Relaxed structures from a DFT study of IrF6 (Pnma)

They can include metastable forms and reference structures, such as a clean host or a free molecule. Learned potentials proposed many of the starting structures, and made any amorphous part.

A crystal (IrF6), relaxed in rev-vdW-DF2:
{"group": "Pnma", "cell": {"a": 9.227, "b": 8.531, "c": 4.906}, "sites": [["F", "4c", 0.0123, 0.25, 0.2694], ["F", "4c", 0.2416, 0.25, 0.8958], ["F", "8d", 0.0086, 0.0958, 0.7351], ["F", "8d", 0.2449, 0.0959, 0.4308], ["Ir", "4c", 0.1267, 0.25, 0.5827]]}

A crystal (IrF6), relaxed in rev-vdW-DF2:
{"group": "Pnma", "cell": {"a": 9.475, "b": 8.668, "c": 5.036}, "sites": [["F", "4c", 0.0099, 0.75, 0.2071], ["F", "4c", 0.2422, 0.75, 0.6098], ["F", "8d", 0.014, 0.5981, 0.7543], ["F", "8d", 0.2387, 0.5982, 0.0629], ["Ir", "4c", 0.1263, 0.75, 0.9089]]}
